Fr3KCl4 (Cmmm)

This crystal was derived from Fr3KBr4 (Cmmm; itself a constructed crystal) by replacing Br by Cl.

How was it computed?
HSE06: hybrid DFT (VASP), gave the structure
r2SCAN: meta-GGA DFT (VASP), relaxed for itself
PET-MAD-S 1.6+D3(BJ): machine-learned potential, relaxed for itself
MS0: meta-GGA DFT (VASP), relaxed for itself

Computing times, on virtual CPUs of a shared Intel Xeon server
Method | k-points | One run
HSE06 (VASP) | 2×2×3 | 5.1 min on 2 CPUs
r2SCAN (VASP) | 3×3×5 | 4.6 min on 1 CPU
MS0 (VASP) | 3×3×5 | 3.7 min on 1 CPU
LAK (VASP) | 3×3×5 | 3.3 min on 2 CPUs
DD-RSH-CAM (VASP) | 2×2×3 | 4.5 min on 2 CPUs
PET-MAD-S 1.6+D3(BJ) | n/a | under 1 s on 1 CPU
One run is the wall time to compute the 8-atom cell from scratch, at fixed geometry with those k-points, plus any analysis of its bands, orbitals and charges, which differs between methods. One run of DD-RSH-CAM (VASP) leaves out the run for its permittivity. Semilocal runs correct the energies, forces and stresses of HSE06 (VASP) for a coarse k-mesh, and a single run's time leaves them out.

MS0 is the first meta-GGA “made simple”. MS0 typically makes a semiconductor's gap 0.6 eV too narrow. The HSE06 k-mesh is coarse, which can put its gap about 0.05 eV off.

Where are the atoms?
{"space_group": "Cmmm (No. 65)", "abc_angstrom": [9.919, 13.986, 4.938], "angles": [90, 90, 90], "sites": [["K", "2b", 0, 0.5, 0], ["Cl", "4h", 0.2686, 0, 0.5], ["Cl", "4i", 0, 0.2615, 0], ["Fr", "2a", 0, 0, 0], ["Fr", "4f", 0.25, 0.25, 0.5]]}

Fr has 6 Cl at 3.50 to 3.66 Å; K has 6 Cl at 3.34 to 3.37 Å.

What does the calculation predict?
Property | HSE06 | r2SCAN | PET-MAD-S 1.6+D3(BJ) | MS0
Band gap (eV) | 5.46 | 4.78 | n/a | 4.96
Formation energy (eV/atom) | −1.983 | −2.147 | −2.177 | −2.058
Volume per atom (Å³) | 42.82 | 42.04 | 40.85 | 42.03
Bulk modulus (GPa) | 13 | 15 | 14 | n/a
Harmonic-mean electron mass (m_e) | n/a | 0.392 | n/a | 0.403
Shear modulus (GPa) | 6 | 6 | 4 | n/a
Debye temperature from elasticity (K) | 118 | 118 | 94 | n/a

In HSE06 the gap is indirect; the conduction edge is mainly Fr s and Cl s. The hybrid DD-RSH-CAM in the program VASP disagrees on the band gap, giving 7.65 eV.

What is known of its stability?
At 0 K, PBEsol in the program VASP finds a vibration that is very soft or unstable.